Relaxed structures from a DFT study of a Si dangling bond (backed by three N) near the interface of Si3N4 on the polar faces of Al0.25Ga0.75N

They can include metastable forms and reference structures, such as a clean host or a free molecule. Learned potentials proposed many of the starting structures, and made any amorphous part.

A reaction's end (Al20Ga55H21N146Si50), relaxed in r2SCAN:
292
Lattice="11.4786 0 0 -0.4415 11.4701 0 -0.3003 -0.2072 23.7841" pbc="T T T"
H 7.268 10.321 0.015
N 10.196 1.202 0.471
N 0.042 6.632 0.537
N 9.173 4.409 0.677
N 6.989 1.982 0.778
N 3.831 2.717 0.831
N 0.749 3.523 0.835
N 6.089 5.028 0.764
N 2.125 8.9 0.834
N 10.562 9.682 0.814
N 4.303 11.081 0.773
N 1.635 0.418 0.939
N 3.101 5.807 0.94
N 8.303 7.372 0.914
N 5.243 8.044 0.904
N 7.467 10.424 1
Ga 8.741 2.499 1.238
Ga 10.139 7.859 1.326
Al 9.248 10.97 1.306
Ga 6.535 0.28 1.419
Ga 3.358 0.895 1.433
Al 0.404 1.68 1.35
Ga 5.687 3.19 1.393
Ga 10.951 4.874 1.396
Ga 7.835 5.573 1.441
Al 4.763 6.271 1.445
Ga 1.791 7.05 1.369
Al 0.839 10.19 1.406
Ga 2.578 4.099 1.452
Ga 6.986 8.634 1.536
Ga 3.901 9.332 1.49
N 8.789 2.516 3.247
N 9.227 10.939 3.225
N 0.357 1.756 3.266
N 10.964 4.847 3.307
N 10.102 7.843 3.286
N 0.86 10.077 3.317
N 6.526 0.207 3.366
N 3.49 0.956 3.379
N 5.661 3.322 3.352
N 2.575 4.058 3.4
N 7.824 5.548 3.364
N 4.824 6.33 3.367
N 1.735 7.114 3.366
N 6.947 8.614 3.445
N 3.896 9.321 3.415
Ga 1.683 0.446 3.915
Ga 10.097 1.243 3.936
Ga 6.997 2.015 3.927
Ga 9.201 4.287 3.947
Al 3.041 5.83 3.92
Ga 10.546 9.65 3.924
Ga 3.902 2.755 3.983
Ga 0.804 3.519 3.961
Al 6.086 5.058 3.969
Ga -0.033 6.61 3.986
Ga 8.332 7.344 3.971
Al 5.215 8.079 4.009
Al 2.136 8.857 3.991
Ga 7.455 10.435 3.963
Ga 4.343 11.145 4.029
N 2.998 5.845 5.846
N 1.693 0.461 5.888
N 10.096 1.228 5.889
N 6.987 1.958 5.898
N 3.895 2.751 5.926
N 0.774 3.545 5.916
N 9.252 4.301 5.897
N 6.106 5.044 5.854
N -0.031 6.559 5.938
N 8.335 7.361 5.907
N 5.191 8.13 5.888
N 2.163 8.853 5.893
N 10.536 9.652 5.876
N 7.422 10.456 5.916
N 4.369 11.13 5.981
Al 6.547 0.214 6.527
Ga 8.761 2.5 6.509
Ga 5.669 3.26 6.53
Ga 2.569 4.052 6.52
Al 10.982 4.802 6.519
Ga 7.873 5.558 6.493
Ga 4.774 6.32 6.514
Al 1.721 7.096 6.488
Ga 10.113 7.874 6.528
Ga 6.976 8.644 6.5
Al 3.893 9.366 6.52
Ga 0.831 10.146 6.546
Ga 9.211 10.917 6.538
Ga 3.453 0.965 6.559
Ga 0.384 1.738 6.555
N 6.537 0.216 8.431
N 10.992 4.791 8.415
N 7.826 5.554 8.429
N 1.726 7.096 8.378
N 6.945 8.626 8.444
N 3.922 9.329 8.41
N 3.422 1.002 8.522
N 0.417 1.7 8.526
N 8.757 2.502 8.451
N 5.631 3.284 8.488
N 2.611 4.007 8.481
N 4.827 6.316 8.473
N 10.106 7.911 8.47
N 0.846 10.192 8.519
N 9.212 10.915 8.49
Ga 9.199 4.312 9.026
Al 6.107 5.033 9.048
Ga -0.039 6.603 9.024
Ga 8.315 7.36 9.012
Al 5.222 8.091 9.027
Ga 10.087 1.236 9.107
Ga 6.98 1.998 9.089
Al 3.898 2.757 9.1
Ga 0.841 3.517 9.13
Ga 3.021 5.815 9.088
Ga 2.154 8.858 9.11
Ga 7.428 10.408 9.081
Ga 4.309 11.135 9.062
Al 1.718 0.454 9.167
Ga 10.559 9.693 9.187
N 9.194 4.313 10.949
N 6.128 5.002 10.941
N -0.017 6.643 10.947
N 8.343 7.381 10.92
N 5.21 8.088 10.913
N 3.902 2.765 11
N 2.964 5.842 11.035
N 7.43 10.411 11.043
N 4.262 11.05 11.003
N 1.687 0.455 11.092
N 10.068 1.296 11.052
N 7.039 1.981 11.061
N 0.818 3.495 11.13
N 2.179 8.806 11.078
N 10.558 9.755 11.206
Ga 10.966 4.867 11.524
Ga 6.464 0.167 11.588
Al 8.786 2.579 11.577
Ga 5.669 3.23 11.629
Ga 7.86 5.621 11.58
Ga 4.783 6.273 11.554
Ga 10.098 7.901 11.6
Ga 6.983 8.597 11.56
Al 3.928 9.268 11.604
Ga 3.476 0.969 11.709
Al 0.351 1.707 11.652
Al 1.669 7.071 11.674
Ga 2.603 4.058 11.781
Ga 9.13 11.026 11.754
Ga 0.943 10.117 11.866
H 0.227 1.509 13.23
H 3.722 1.126 13.287
N 6.092 0.008 13.419
N 8.941 2.946 13.383
N 6.978 8.284 13.448
N 10.791 5.202 13.451
N 8.072 5.772 13.496
N 5.005 6.112 13.452
N 1.392 7.152 13.546
N 9.99 7.819 13.493
N 4.056 8.695 13.554
N 5.574 3.144 13.724
N 2.951 4.277 13.655
N 9.02 -0.003 13.8
N 1.572 9.832 13.813
H 6.547 3.394 13.94
H -0.018 4.536 13.87
Si 9.146 4.567 13.932
H 4.259 9.629 13.948
Si 8.393 7.417 14.004
Si 5.487 7.621 14.041
Si -0.216 6.843 14.114
Si 4.553 4.658 14.209
H 0.441 2.651 14.292
Si 2.381 8.345 14.314
Si 5.602 1.344 14.444
H 9.319 10.972 14.352
Si 6.955 11.184 14.482
Si 8.837 1.722 14.563
N 0.549 3.39 15.001
N 7.258 1.386 15.142
Si 2.17 3.9 15.117
Si 0.892 10.605 15.107
N 1.522 0.807 15.375
N 10.666 10.649 15.531
N 9.2 4.322 15.601
N 3.367 2.74 15.706
N 8.462 7.859 15.712
N 4.655 0.465 15.768
N 10.092 1.838 15.767
N 5.686 7.657 15.753
N 6.586 10.179 15.787
N 4.707 4.838 15.942
N -0.385 6.794 15.867
Si 10.614 3.459 16.025
N 2.804 8.047 16.004
Si -0.104 0.809 16.134
Si 3.02 1.179 16.141
H 9.039 5.115 16.207
N 1.947 5.255 16.244
Si 7.033 8.59 16.294
Si 9.803 7.586 16.748
Si 4.368 7.93 16.746
N 1.281 10.024 16.749
Si 4.537 3.347 16.837
Si 5.265 10.866 16.776
H 6.423 2.069 16.924
Si 0.497 5.753 17.003
Si 3.441 5.396 17.051
Si -0.37 10.2 17.151
N 4.241 9.577 17.384
N 11.071 4.21 17.467
Si 2.505 9.166 17.451
N 5.696 2.37 17.579
H 6.809 6.047 17.691
N 2.592 1.353 17.789
N 10.296 8.917 17.793
N -0.149 0.317 17.86
N 9.396 6.435 17.94
N 6.851 0.123 18.031
N 4.052 6.703 17.951
N 7.081 8.768 18.008
N 3.491 4.007 18.052
H 2.032 0.618 18.194
N 0.604 6.748 18.441
H 8.746 2.139 18.496
Si 7.925 5.993 18.647
Si 7.369 10.361 18.735
Si 2.667 2.735 18.791
Si 10.059 3.887 18.906
Si 5.915 1.28 19.008
N 9.639 2.206 18.978
N 8.352 4.429 19.195
Si 10.565 6.513 19.224
N 2.105 8.85 19.189
Si 10.358 0.685 19.275
N 8.975 10.672 19.361
Si 10.108 9.297 19.496
Si 6.499 8.126 19.572
Si 4.271 6.28 19.673
N 4.976 -0.059 19.809
N 1.292 3.029 19.82
Si 1.603 7.269 19.793
N 10.926 4.979 19.932
N 3.805 2.307 19.981
N 5.422 4.906 20.017
N 2.562 5.861 20.129
N 7.496 6.863 20.101
N 4.891 7.926 20.125
N 6.396 2.48 20.23
N 9.899 7.771 20.171
N 6.637 9.755 20.173
Si 7.108 4.048 20.293
N 2.139 0.321 20.364
Si 1.715 10.065 20.434
Si 1.122 4.655 20.468
N -0.03 9.89 20.452
Si 3.771 0.745 20.65
Si 4.891 3.374 20.61
Si 4.779 9.739 20.656
Si 1.123 1.598 20.907
N 10.984 0.937 20.996
H -0.391 10.704 20.967
Si 8.693 7.375 21.322
N 0.704 7.371 21.416
H 0.163 8.235 21.374
N 3.135 9.879 21.529
Si 7.259 10.096 21.771
N 8.364 0.285 22.013
N 7.346 4.324 22.033
N 0.773 4.831 22.182
N 9.545 6.031 22.216
N 8.206 8.749 22.175
H 7.56 0.83 22.347
N 4.069 0.944 22.329
N 4.506 3.651 22.267
N 5.528 10.15 22.261
Si 9.804 1.259 22.371
N 1.665 2.298 22.393
N 10.106 3.038 22.376
H 5.471 6.145 22.393
Si -0.163 6.244 22.5
Si 8.956 4.407 22.686
Si 5.763 4.754 22.795
Si 4.047 10.83 22.808
Si 3.42 2.416 22.895
Si 0.368 3.352 22.895
H 1.9 8.672 23.596
H 10.209 9.451 23.574
H 7.945 7.323 23.687
H 4.972 7.895 23.667

A reaction's end (Al20Ga55H21N146Si50), relaxed in r2SCAN:
292
Lattice="11.4786 0 0 -0.4415 11.4701 0 -0.3003 -0.2072 23.7841" pbc="T T T"
H 7.284 10.331 0.02
N 10.21 1.199 0.464
N 0.07 6.632 0.542
N 9.201 4.417 0.685
N 6.135 5.08 0.735
N 7.005 1.988 0.754
N 3.817 2.711 0.813
N 0.75 3.529 0.844
N 2.142 8.905 0.839
N 10.582 9.688 0.818
N 4.31 11.1 0.775
N 3.125 5.807 0.909
N 8.335 7.385 0.929
N 5.256 8.064 0.914
N 1.656 0.419 0.964
N 7.48 10.434 1.005
Ga 8.752 2.508 1.232
Ga 5.709 3.233 1.303
Ga 10.168 7.866 1.333
Al 9.263 10.972 1.309
Ga 6.547 0.294 1.415
Al 0.417 1.68 1.353
Ga 10.969 4.883 1.411
Al 4.787 6.282 1.435
Ga 1.819 7.053 1.369
Al 0.856 10.19 1.417
Ga 3.376 0.895 1.468
Ga 2.586 4.109 1.452
Ga 7.868 5.582 1.464
Ga 7.003 8.641 1.541
Ga 3.917 9.345 1.493
N 8.8 2.523 3.241
N 9.24 10.943 3.227
N 0.367 1.76 3.269
N 5.67 3.335 3.304
N 10.979 4.853 3.319
N 10.121 7.849 3.293
N 0.873 10.08 3.326
N 6.537 0.217 3.361
N 3.503 0.963 3.398
N 2.586 4.068 3.396
N 7.844 5.557 3.378
N 4.831 6.338 3.362
N 1.754 7.116 3.365
N 6.962 8.621 3.449
N 3.909 9.331 3.418
Ga 1.692 0.451 3.921
Ga 10.105 1.248 3.937
Ga 6.999 2.031 3.907
Al 3.056 5.836 3.927
Ga 10.559 9.656 3.93
Ga 3.924 2.769 3.971
Ga 0.817 3.522 3.964
Ga 9.216 4.29 3.953
Al 6.096 5.061 3.954
Ga -0.016 6.616 3.992
Ga 8.348 7.354 3.977
Al 5.228 8.085 4.008
Al 2.151 8.861 3.994
Ga 7.466 10.445 3.963
Ga 4.359 11.151 4.035
N 6.114 5.047 5.845
N 3.008 5.849 5.849
N 1.701 0.465 5.892
N 10.104 1.233 5.89
N 6.993 1.966 5.886
N 3.906 2.759 5.918
N 0.785 3.549 5.918
N 9.263 4.304 5.901
N -0.019 6.564 5.942
N 8.346 7.367 5.912
N 5.201 8.135 5.888
N 2.174 8.856 5.896
N 10.545 9.657 5.881
N 7.431 10.463 5.915
N 4.379 11.134 5.984
Al 6.557 0.222 6.525
Ga 8.766 2.503 6.507
Ga 5.678 3.266 6.527
Ga 2.58 4.055 6.519
Al 10.993 4.807 6.52
Ga 7.88 5.562 6.49
Ga 4.786 6.324 6.512
Al 1.731 7.1 6.493
Ga 10.123 7.879 6.532
Ga 6.985 8.65 6.501
Al 3.903 9.37 6.521
Ga 0.841 10.15 6.548
Ga 9.219 10.921 6.54
Ga 3.463 0.972 6.556
Ga 0.392 1.743 6.555
N 6.544 0.221 8.429
N 8.762 2.505 8.449
N 10.999 4.794 8.416
N 7.832 5.558 8.427
N 1.733 7.099 8.381
N 6.952 8.63 8.445
N 3.929 9.333 8.411
N 3.429 1.006 8.52
N 0.423 1.704 8.526
N 5.638 3.288 8.486
N 2.618 4.01 8.48
N 4.835 6.319 8.472
N 10.113 7.914 8.473
N 0.853 10.194 8.521
N 9.218 10.917 8.491
Ga 9.205 4.315 9.024
Al 6.114 5.036 9.047
Ga -0.032 6.606 9.027
Ga 8.321 7.363 9.013
Al 5.229 8.094 9.027
Ga 10.092 1.239 9.106
Ga 6.986 2.002 9.089
Al 3.905 2.76 9.099
Ga 0.848 3.52 9.129
Ga 3.028 5.818 9.087
Ga 2.161 8.861 9.112
Ga 7.433 10.412 9.081
Ga 4.316 11.139 9.061
Al 1.724 0.457 9.165
Ga 10.565 9.696 9.189
N 9.197 4.315 10.947
N 6.132 5.004 10.94
N -0.015 6.644 10.949
N 8.347 7.383 10.922
N 5.215 8.091 10.914
N 10.071 1.297 11.049
N 3.907 2.767 10.999
N 2.969 5.844 11.034
N 7.433 10.413 11.043
N 4.266 11.052 11.002
N 1.69 0.456 11.09
N 7.041 1.982 11.061
N 0.821 3.497 11.128
N 2.183 8.806 11.079
N 10.561 9.756 11.209
Ga 10.969 4.868 11.523
Ga 6.467 0.169 11.591
Al 0.354 1.709 11.649
Al 8.789 2.581 11.573
Ga 5.673 3.232 11.628
Ga 7.864 5.622 11.581
Ga 4.787 6.276 11.551
Ga 10.101 7.902 11.605
Ga 6.987 8.599 11.563
Al 3.931 9.27 11.606
Ga 3.478 0.971 11.707
Al 1.672 7.071 11.675
Ga 2.607 4.06 11.777
Ga 9.132 11.027 11.754
Ga 0.947 10.118 11.865
H 0.225 1.514 13.225
H 3.716 1.126 13.285
N 6.091 0.008 13.423
N 8.941 2.946 13.379
N 5.009 6.116 13.448
N 10.791 5.199 13.45
N 8.073 5.771 13.498
N 1.393 7.144 13.548
N 9.991 7.816 13.5
N 6.98 8.287 13.452
N 4.057 8.694 13.556
N 5.577 3.147 13.724
N 2.951 4.281 13.652
N 9.019 -0.006 13.796
N 1.575 9.823 13.81
H 6.549 3.4 13.938
H -0.018 4.532 13.868
Si 9.146 4.564 13.931
Si 8.393 7.415 14.01
Si 5.488 7.623 14.043
H 4.256 9.629 13.952
Si -0.215 6.837 14.117
Si 4.554 4.663 14.204
H 0.446 2.65 14.286
Si 2.382 8.337 14.315
H 9.319 10.969 14.346
Si 5.61 1.347 14.45
Si 6.955 11.182 14.487
Si 8.838 1.719 14.555
N 0.553 3.386 14.998
N 7.263 1.387 15.14
Si 2.173 3.9 15.114
Si 0.889 10.592 15.1
N 1.519 0.796 15.351
N 10.662 10.638 15.52
N 9.202 4.314 15.599
N 3.373 2.742 15.701
N 8.456 7.85 15.721
N 4.658 0.475 15.769
N 10.095 1.831 15.754
N 5.683 7.661 15.754
N 6.59 10.188 15.802
N 4.703 4.849 15.935
N -0.388 6.781 15.871
Si 10.616 3.449 16.02
N 2.799 8.036 16.007
Si -0.105 0.799 16.118
Si 3.017 1.176 16.114
H 9.04 5.105 16.208
N 1.947 5.246 16.249
Si 7.029 8.594 16.301
Si 4.364 7.931 16.748
N 1.27 10.012 16.744
Si 4.555 3.355 16.82
Si 9.799 7.57 16.753
Si 5.263 10.878 16.792
H 6.474 2.106 16.96
Si 0.496 5.74 17.005
Si 3.44 5.394 17.052
Si -0.382 10.188 17.141
Si 2.5 9.165 17.449
N 4.229 9.579 17.375
N 11.071 4.192 17.468
N 5.725 2.411 17.584
H 6.805 6.047 17.699
N -0.16 0.307 17.847
N 2.549 1.337 17.751
N 10.291 8.904 17.791
N 9.398 6.415 17.947
N 4.051 6.699 17.956
N 7.061 8.774 18.013
N 6.792 0.143 18.061
H 1.953 0.62 18.135
N 3.503 3.999 18.05
N 0.606 6.727 18.448
H 8.706 2.133 18.494
Si 7.922 5.985 18.655
Si 7.328 10.378 18.743
Si 2.713 2.693 18.761
N 9.614 2.195 18.95
Si 10.034 3.875 18.894
Si 5.789 1.324 19.046
Si 10.327 0.672 19.249
N 8.336 4.419 19.203
Si 10.57 6.485 19.233
N 2.099 8.843 19.192
N 8.954 10.661 19.342
Si 10.092 9.285 19.49
Si 6.5 8.125 19.577
Si 4.271 6.288 19.681
N 4.96 -0.15 19.832
N 4.003 2.169 19.78
Si 1.602 7.261 19.794
N 1.419 3.008 19.878
N 10.94 4.936 19.929
N 5.407 4.908 20.053
N 2.567 5.857 20.143
N 7.501 6.863 20.103
N 4.888 7.922 20.128
N 9.907 7.754 20.171
N 6.637 9.743 20.189
N 6.389 2.492 20.317
Si 7.107 4.048 20.334
N 2.126 0.312 20.355
Si 1.702 10.048 20.442
Si 1.143 4.637 20.469
N -0.045 9.881 20.45
Si 3.767 0.688 20.632
Si 4.86 3.368 20.602
Si 4.772 9.709 20.675
Si 1.088 1.562 20.898
N 10.949 0.932 20.958
H -0.411 10.693 20.962
Si 8.703 7.371 21.329
N 0.714 7.356 21.415
H 0.156 8.21 21.375
N 3.11 9.865 21.559
Si 7.256 10.086 21.78
N 8.355 0.277 22.017
N 7.39 4.375 22.04
N 4.062 3.653 22.114
H 3.602 4.559 22.204
N 0.791 4.798 22.187
N 9.578 6.031 22.222
N 8.224 8.751 22.179
N 4.059 0.956 22.306
N 5.52 10.137 22.277
H 7.552 0.826 22.35
Si 9.794 1.246 22.366
N 1.534 2.183 22.439
N 10.095 3.027 22.375
Si -0.137 6.231 22.509
Si 8.985 4.409 22.695
Si 5.991 5.301 22.761
Si 4.04 10.827 22.812
Si 3.253 2.322 22.905
Si 0.325 3.329 22.906
H 1.92 8.685 23.602
H 10.23 9.455 23.578
H 7.971 7.337 23.702
H 4.997 7.889 23.675

A reaction's end (Al20Ga55H21N146Si50), relaxed in HSE06:
292
Lattice="11.4786 0 0 -0.4415 11.4701 0 -0.3003 -0.2072 23.7841" pbc="T T T"
H 7.292 10.32 0.018
N 10.198 1.203 0.471
N 0.039 6.633 0.531
N 9.174 4.41 0.675
N 6.992 1.982 0.798
N 3.832 2.716 0.829
N 0.751 3.524 0.833
N 6.09 5.028 0.762
N 2.123 8.902 0.843
N 10.563 9.683 0.825
N 4.305 11.077 0.767
N 8.306 7.374 0.917
N 5.244 8.043 0.912
N 1.636 0.417 0.955
N 3.1 5.808 0.96
N 7.471 10.422 1.004
Ga 8.744 2.499 1.24
Ga 10.14 7.86 1.331
Al 9.252 10.971 1.317
Ga 6.538 0.276 1.42
Ga 3.363 0.895 1.432
Al 0.405 1.68 1.353
Ga 5.687 3.192 1.394
Ga 10.952 4.874 1.391
Ga 7.834 5.575 1.439
Ga 1.788 7.052 1.372
Al 0.839 10.191 1.421
Ga 2.579 4.096 1.454
Al 4.764 6.269 1.452
Ga 6.988 8.632 1.542
Ga 3.901 9.331 1.493
N 8.792 2.517 3.25
N 9.227 10.938 3.234
N 0.358 1.757 3.27
N 10.964 4.848 3.304
N 10.102 7.842 3.291
N 0.861 10.077 3.328
N 6.527 0.206 3.368
N 3.494 0.956 3.379
N 5.661 3.322 3.353
N 2.575 4.055 3.401
N 7.826 5.548 3.363
N 4.827 6.33 3.372
N 1.732 7.113 3.369
N 6.949 8.614 3.449
N 3.897 9.322 3.418
Ga 1.687 0.448 3.913
Ga 10.098 1.243 3.939
Ga 6.998 2.014 3.924
Ga 9.203 4.287 3.947
Al 3.041 5.83 3.917
Ga 10.546 9.648 3.929
Ga 3.903 2.756 3.985
Ga 0.803 3.522 3.962
Al 6.088 5.056 3.972
Ga -0.033 6.608 3.99
Ga 8.33 7.342 3.975
Al 5.216 8.079 4.012
Al 2.139 8.854 3.995
Ga 7.453 10.435 3.967
Ga 4.344 11.144 4.032
N 2.999 5.843 5.845
N 1.694 0.461 5.888
N 10.097 1.227 5.891
N 6.988 1.958 5.897
N 3.895 2.75 5.927
N 0.774 3.544 5.917
N 9.252 4.3 5.898
N 6.107 5.042 5.857
N -0.032 6.558 5.94
N 8.335 7.36 5.911
N 5.192 8.129 5.891
N 2.164 8.852 5.896
N 10.535 9.651 5.88
N 7.423 10.455 5.919
N 4.369 11.129 5.983
Al 6.548 0.213 6.529
Ga 8.762 2.498 6.51
Ga 5.668 3.258 6.53
Ga 2.569 4.051 6.518
Al 10.983 4.801 6.521
Ga 7.873 5.557 6.495
Ga 4.773 6.319 6.512
Al 1.722 7.093 6.488
Ga 10.113 7.873 6.531
Ga 6.976 8.644 6.502
Al 3.895 9.364 6.521
Ga 0.831 10.146 6.545
Ga 9.211 10.916 6.541
Ga 3.453 0.964 6.561
Ga 0.385 1.737 6.553
N 6.537 0.215 8.433
N 10.991 4.789 8.416
N 7.827 5.552 8.431
N 1.726 7.094 8.378
N 6.946 8.625 8.447
N 3.922 9.327 8.411
N 3.423 0.999 8.523
N 0.417 1.699 8.524
N 8.757 2.501 8.452
N 5.631 3.282 8.488
N 2.611 4.006 8.479
N 4.827 6.314 8.472
N 10.105 7.909 8.473
N 0.846 10.189 8.517
N 9.211 10.913 8.492
Ga 9.199 4.309 9.026
Al 6.106 5.031 9.048
Ga -0.039 6.601 9.023
Ga 8.313 7.358 9.014
Al 5.223 8.088 9.026
Ga 10.088 1.234 9.105
Ga 6.981 1.998 9.089
Al 3.897 2.757 9.1
Ga 0.843 3.514 9.127
Ga 3.021 5.813 9.088
Ga 2.154 8.856 9.106
Ga 7.426 10.407 9.083
Ga 4.311 11.132 9.062
Al 1.717 0.452 9.164
Ga 10.559 9.692 9.188
N 9.195 4.311 10.95
N 6.127 4.998 10.942
N -0.019 6.64 10.947
N 8.341 7.379 10.922
N 5.21 8.083 10.914
N 10.068 1.294 11.049
N 3.902 2.763 10.999
N 2.964 5.84 11.035
N 7.429 10.409 11.046
N 4.265 11.045 11.002
N 1.686 0.45 11.086
N 7.037 1.979 11.059
N 0.819 3.495 11.124
N 2.177 8.805 11.074
N 10.556 9.752 11.207
Ga 10.968 4.863 11.523
Ga 6.464 0.166 11.591
Al 0.353 1.707 11.643
Al 8.786 2.577 11.574
Ga 5.668 3.227 11.626
Ga 7.86 5.617 11.579
Ga 4.782 6.269 11.555
Ga 10.096 7.897 11.601
Ga 6.982 8.593 11.562
Al 3.925 9.262 11.598
Ga 3.474 0.964 11.701
Al 1.668 7.07 11.673
Ga 2.603 4.056 11.779
Ga 9.13 11.025 11.751
Ga 0.941 10.116 11.863
H 0.237 1.507 13.222
H 3.705 1.118 13.284
N 6.096 0.025 13.424
N 8.942 2.944 13.38
N 6.974 8.273 13.449
N 10.795 5.197 13.451
N 8.075 5.765 13.494
N 5.008 6.101 13.453
N 1.386 7.155 13.546
N 9.985 7.81 13.493
N 4.052 8.685 13.551
N 5.57 3.137 13.731
N 2.948 4.278 13.656
N 9.02 0.004 13.806
N 1.57 9.831 13.812
H 6.54 3.392 13.944
H -0.019 4.533 13.874
Si 9.152 4.563 13.926
H 4.258 9.618 13.942
Si 8.39 7.407 14.005
Si 5.484 7.611 14.039
Si -0.22 6.838 14.112
Si 4.548 4.651 14.214
H 0.451 2.65 14.304
Si 2.378 8.346 14.311
H 9.317 10.982 14.358
Si 5.611 1.354 14.454
Si 6.955 11.195 14.487
Si 8.842 1.726 14.565
N 0.555 3.39 15.007
Si 2.173 3.907 15.123
Si 0.897 10.605 15.108
N 7.264 1.39 15.15
N 1.528 0.806 15.379
N 10.673 10.655 15.529
N 9.204 4.316 15.593
N 3.368 2.746 15.706
N 8.458 7.854 15.712
N 4.661 0.478 15.768
N 10.102 1.84 15.764
N 5.683 7.657 15.751
N 6.585 10.182 15.786
N 4.697 4.839 15.946
N -0.392 6.789 15.864
Si 10.617 3.46 16.023
N 2.804 8.049 16.003
Si -0.095 0.811 16.134
Si 3.025 1.185 16.142
H 9.04 5.106 16.201
N 1.941 5.256 16.251
Si 7.03 8.592 16.287
Si 9.801 7.583 16.745
Si 4.368 7.934 16.743
N 1.28 10.024 16.746
Si 4.53 3.349 16.841
Si 5.267 10.871 16.774
H 6.411 2.061 16.925
Si 0.486 5.753 17.003
Si 3.434 5.399 17.053
Si -0.37 10.202 17.148
Si 2.505 9.164 17.443
N 4.238 9.581 17.373
N 11.065 4.217 17.465
N 5.685 2.366 17.579
H 6.808 6.055 17.695
N 2.589 1.362 17.787
N 10.294 8.917 17.785
N -0.147 0.317 17.858
N 9.399 6.434 17.941
N 4.048 6.708 17.949
N 6.839 0.126 18.03
N 7.076 8.773 18.003
N 3.492 4.012 18.059
H 2.029 0.627 18.188
N 0.6 6.75 18.436
H 8.741 2.148 18.529
Si 7.928 5.997 18.649
Si 7.363 10.366 18.728
Si 2.672 2.736 18.795
Si 10.06 3.895 18.903
Si 5.9 1.286 19.008
N 9.649 2.214 18.976
N 8.354 4.434 19.199
Si 10.566 6.518 19.225
N 2.107 8.849 19.181
Si 10.362 0.689 19.273
N 8.973 10.677 19.35
Si 10.104 9.302 19.484
Si 6.498 8.13 19.565
Si 4.269 6.284 19.669
N 4.978 -0.06 19.809
N 1.301 3.035 19.824
Si 1.6 7.269 19.784
N 10.931 4.983 19.93
N 3.815 2.299 19.977
N 5.421 4.911 20.026
N 2.56 5.866 20.124
N 7.495 6.866 20.098
N 4.892 7.931 20.117
N 6.396 2.49 20.223
N 9.894 7.779 20.167
N 6.637 9.758 20.167
Si 7.103 4.06 20.293
N 2.137 0.324 20.357
N -0.028 9.894 20.433
Si 1.717 10.067 20.419
Si 1.124 4.663 20.466
Si 4.893 3.373 20.61
Si 4.782 9.745 20.648
Si 3.77 0.737 20.652
Si 1.127 1.604 20.904
H -0.386 10.706 20.95
N 10.988 0.939 20.996
Si 8.689 7.377 21.317
H 0.146 8.224 21.346
N 0.693 7.366 21.396
N 3.139 9.893 21.515
Si 7.26 10.093 21.765
N 8.373 0.277 22.018
N 7.345 4.327 22.032
N 0.771 4.831 22.18
N 9.542 6.032 22.21
N 8.197 8.744 22.174
H 7.567 0.827 22.332
N 4.065 0.943 22.329
N 4.506 3.646 22.266
N 5.529 10.152 22.251
Si 9.81 1.256 22.375
N 1.666 2.299 22.392
N 10.106 3.036 22.381
H 5.46 6.141 22.392
Si -0.17 6.241 22.49
Si 8.956 4.407 22.686
Si 5.761 4.752 22.79
Si 4.05 10.83 22.801
Si 3.42 2.414 22.892
Si 0.366 3.351 22.893
H 1.891 8.683 23.608
H 10.215 9.459 23.588
H 7.953 7.33 23.691
H 4.973 7.887 23.677
